Relaxed structures: Fm-3m CaF2(110) on I4/mmm K2MgH4(001)

3 cells of CaF2(110) on 4 of K2MgH4(001), with [001] along [1-10]; the film is strained by +3.9% and −2.1% in the plane and −0.1% along its normal. The learned potential PET-MAD placed the film on the substrate, for up to three pairs of terminations. DFT then relaxed up to 6 Å on each side of the interface, with the rest of the substrate held and the rest of the film rigid, and the same atoms of each slab alone.

The interface (30 Ca, 60 F, 48 H, 24 K and 12 Mg atoms), relaxed in r2SCAN+rVV10:
174
Lattice="3.9862 3.9862 0 -7.9723 7.9723 0 0 0 50.4" pbc="T T F"
H -0.007 3.982 6.614
H 3.979 3.982 6.614
H -3.993 7.968 6.614
H -0.007 7.968 6.614
K -1.996 5.974 6.65
K 1.99 5.974 6.65
K -5.982 9.96 6.65
K -1.996 9.96 6.65
H 0.003 1.993 8.608
H -1.995 3.99 8.604
Mg -0.001 3.986 8.589
H 1.991 3.99 8.604
Mg 3.985 3.986 8.589
H -3.983 5.979 8.608
H 0.003 5.979 8.608
H -5.982 7.976 8.604
Mg -3.987 7.973 8.589
H -1.995 7.976 8.604
Mg -0.001 7.973 8.589
H -3.983 9.966 8.608
K 1.987 1.989 10.525
K -1.999 5.975 10.525
K 1.987 5.975 10.525
K -1.999 9.961 10.525
H -0.003 3.985 10.592
H 3.983 3.985 10.592
H -3.989 7.971 10.592
H -0.003 7.971 10.592
K 0 0 13.344
H -1.993 1.993 13.294
H 1.993 1.993 13.294
K -3.986 3.986 13.344
K 0 3.986 13.344
H -5.979 5.979 13.294
H -1.993 5.979 13.294
K -3.986 7.972 13.344
Mg -1.993 1.993 15.293
H 0 1.993 15.293
Mg 1.993 1.993 15.293
H -1.993 3.986 15.293
H 1.993 3.986 15.293
Mg -5.979 5.979 15.293
H -3.986 5.979 15.293
Mg -1.993 5.979 15.293
H 0 5.979 15.293
H -5.979 7.972 15.293
H -1.993 7.972 15.293
H -3.986 9.965 15.293
K 0 0 17.242
K -3.986 3.986 17.242
K 0 3.986 17.242
K -3.986 7.972 17.242
H -1.993 1.993 17.292
H 1.993 1.993 17.292
H -5.979 5.979 17.292
H -1.993 5.979 17.292
K -1.995 1.999 20.012
H -4.011 4.016 19.98
H 0.004 3.991 19.978
K -5.975 5.979 20.044
H -7.945 7.95 19.972
H -3.982 7.974 20.041
K 1.996 1.998 20.07
K -1.99 5.984 20.074
H -0.003 1.979 21.935
H -2.007 3.984 21.935
H 2.017 3.997 21.939
H 0.01 6.003 21.94
Mg -0.023 0.034 21.961
Mg -3.953 3.965 21.978
Mg 0.001 3.991 21.979
H -3.994 5.955 22.04
H -6.006 7.97 22.032
Mg -3.984 7.972 22.022
H -1.962 7.985 22.045
H -3.978 9.998 22.036
K -1.983 1.985 23.792
K -2.016 9.985 23.769
H 0 3.991 23.852
H -3.99 7.97 23.946
H -0.122 0.147 24.149
H -3.82 3.846 24.151
K -2.029 6.041 24.192
K -5.918 9.925 24.192
F 1.136 5.042 26.447
F -1 2.905 26.459
F -3.649 5.643 26.542
F -1.599 7.707 26.542
F -6.237 8.224 26.529
F -4.166 10.28 26.528
Ca -0.559 0.616 26.594
Ca -3.291 3.349 26.599
Ca -5.898 5.972 26.846
Ca 0.071 3.974 28.277
F 0.411 1.647 28.415
F 2.398 3.637 28.412
F -2.256 4.314 28.418
F -0.264 6.302 28.416
Ca -2.576 6.628 28.4
Ca -5.247 9.301 28.392
F -4.896 6.982 28.543
F -2.924 8.954 28.545
F -0.913 2.99 30.319
F 1.062 4.965 30.318
Ca -0.603 0.669 30.351
Ca -3.235 3.301 30.352
F -3.567 5.63 30.353
Ca -5.906 5.973 30.422
F -1.577 7.618 30.353
F -6.247 8.311 30.352
F -4.26 10.3 30.352
F 0.4 1.645 32.26
F 2.408 3.655 32.259
Ca 0.074 3.978 32.259
F -2.258 4.302 32.26
F -0.25 6.312 32.259
Ca -2.583 6.636 32.259
F -4.915 6.96 32.26
F -2.907 8.97 32.259
Ca -5.241 9.293 32.259
Ca -0.59 0.657 34.176
F -0.914 2.99 34.176
Ca -3.248 3.314 34.176
F 1.064 4.967 34.176
F -3.572 5.648 34.176
Ca -5.905 5.971 34.176
F -1.594 7.624 34.176
F -6.229 8.305 34.176
F -4.251 10.281 34.176
F 0.4 1.645 36.093
F 2.408 3.655 36.093
Ca 0.074 3.978 36.093
F -2.258 4.302 36.093
F -0.25 6.312 36.093
Ca -2.583 6.636 36.093
F -4.915 6.96 36.093
F -2.907 8.97 36.093
Ca -5.241 9.293 36.093
Ca -0.59 0.657 38.01
F -0.914 2.99 38.01
Ca -3.248 3.314 38.01
F 1.064 4.967 38.01
F -3.572 5.648 38.01
Ca -5.905 5.971 38.01
F -1.594 7.624 38.01
F -6.229 8.305 38.01
F -4.251 10.281 38.01
F 0.402 1.648 39.935
F 2.408 3.654 39.934
Ca 0.074 3.979 39.898
F -2.256 4.305 39.935
F -0.249 6.312 39.934
Ca -2.584 6.636 39.898
F -4.913 6.962 39.935
F -2.907 8.969 39.934
Ca -5.241 9.293 39.898
F -0.923 2.977 41.816
F 1.074 4.973 41.814
F -3.58 5.635 41.816
F -1.584 7.631 41.814
F -6.238 8.292 41.816
F -4.241 10.288 41.814
Ca -0.59 0.653 41.937
Ca -3.248 3.311 41.937
Ca -5.905 5.968 41.937
Ca 0.075 3.976 43.572
Ca -2.582 6.633 43.572
Ca -5.239 9.291 43.572
F 0.472 1.714 43.782
F 2.339 3.583 43.772
F -2.185 4.371 43.782
F -0.318 6.241 43.772
F -4.843 7.029 43.782
F -2.976 8.898 43.772

The strained slab of Fm-3m CaF2(110) alone (30 Ca and 60 F atoms), relaxed in r2SCAN+rVV10:
90
Lattice="3.9862 3.9862 0 -7.9723 7.9723 0 0 0 30.72" pbc="T T F"
F -0.976 2.923 6.737
F 1.135 5.033 6.736
F -3.633 5.58 6.737
F -1.522 7.691 6.736
F -6.291 8.238 6.737
F -4.18 10.348 6.736
Ca -0.585 0.656 6.923
Ca -3.243 3.313 6.923
Ca -5.9 5.971 6.923
Ca 0.079 3.978 8.57
Ca -2.579 6.635 8.57
Ca -5.236 9.293 8.57
F 0.413 1.654 8.684
F 2.402 3.644 8.684
F -2.244 4.312 8.684
F -0.255 6.301 8.684
F -4.902 6.969 8.684
F -2.912 8.959 8.684
Ca -0.586 0.657 10.602
F -0.912 2.988 10.565
Ca -3.244 3.314 10.602
F 1.069 4.97 10.565
F -3.57 5.645 10.565
Ca -5.901 5.972 10.602
F -1.588 7.627 10.565
F -6.227 8.303 10.565
F -4.245 10.285 10.565
F 0.403 1.645 12.485
F 2.411 3.655 12.484
Ca 0.077 3.979 12.484
F -2.255 4.303 12.485
F -0.247 6.313 12.484
Ca -2.58 6.636 12.484
F -4.912 6.96 12.485
F -2.904 8.97 12.484
Ca -5.238 9.294 12.484
Ca -0.587 0.657 14.401
F -0.911 2.991 14.401
Ca -3.245 3.314 14.401
F 1.067 4.967 14.401
F -3.568 5.648 14.401
Ca -5.902 5.972 14.401
F -1.59 7.625 14.401
F -6.226 8.306 14.401
F -4.248 10.282 14.401
F 0.403 1.645 16.318
F 2.411 3.655 16.318
Ca 0.077 3.979 16.318
F -2.255 4.303 16.318
F -0.247 6.313 16.318
Ca -2.58 6.636 16.318
F -4.912 6.96 16.318
F -2.904 8.97 16.318
Ca -5.238 9.294 16.318
Ca -0.587 0.657 18.234
F -0.911 2.991 18.235
Ca -3.245 3.314 18.234
F 1.067 4.967 18.235
F -3.568 5.648 18.235
Ca -5.902 5.972 18.234
F -1.59 7.625 18.235
F -6.226 8.306 18.235
F -4.248 10.282 18.235
Ca 0.077 3.979 20.123
Ca -2.581 6.637 20.123
Ca -5.238 9.294 20.123
F 0.405 1.648 20.16
F 2.412 3.655 20.159
F -2.252 4.305 20.16
F -0.246 6.312 20.159
F -4.91 6.963 20.16
F -2.903 8.97 20.159
F -0.92 2.978 22.041
F 1.077 4.974 22.039
F -3.577 5.635 22.041
F -1.581 7.631 22.039
F -6.235 8.293 22.041
F -4.238 10.289 22.039
Ca -0.587 0.654 22.162
Ca -3.244 3.311 22.162
Ca -5.902 5.969 22.162
Ca 0.079 3.976 23.797
Ca -2.579 6.634 23.797
Ca -5.236 9.291 23.797
F 0.476 1.714 24.007
F 2.343 3.584 23.997
F -2.182 4.372 24.007
F -0.315 6.241 23.997
F -4.839 7.029 24.007
F -2.972 8.899 23.997
